Relaxed crystal structures

Ge3As2P (C2/m), relaxed in r2SCAN:
{"group": "C2/m", "cell": {"a": 16.531, "b": 3.729, "c": 9.789, "beta": 106.18}, "sites": [["Ge", "4i", 0.0675, 0, 0.0926], ["Ge", "4i", 0.2588, 0, 0.7055], ["Ge", "4i", 0.3675, 0, 0.578], ["As", "4i", 0.0374, 0, 0.3277], ["As", "4i", 0.3465, 0, 0.9518], ["P", "4i", 0.333, 0, 0.3295]]}

Hg2Ge2As3P (C2), relaxed in r2SCAN:
{"group": "C2", "cell": {"a": 12.66, "b": 5.931, "c": 5.892, "beta": 117.12}, "sites": [["Hg", "4c", 0.1197, 0, 0.854], ["Ge", "4c", 0.1237, 0.5133, 0.3768], ["As", "2a", 0, 0.2856, 0], ["As", "4c", 0.2513, 0.2643, 0.7267], ["P", "2b", 0, 0.7236, 0.5]]}

LiGeAsTe (Pca21), relaxed in r2SCAN:
{"group": "Pca2_1", "cell": {"a": 7.012, "b": 9.21, "c": 6.55}, "sites": [["Li", "4a", 0.099, 0.6343, 0.995], ["Ge", "4a", 0.1, 0.0993, 0.0155], ["As", "4a", 0.0694, 0.117, 0.3927], ["Te", "4a", 0.0224, 0.6521, 0.4035]]}
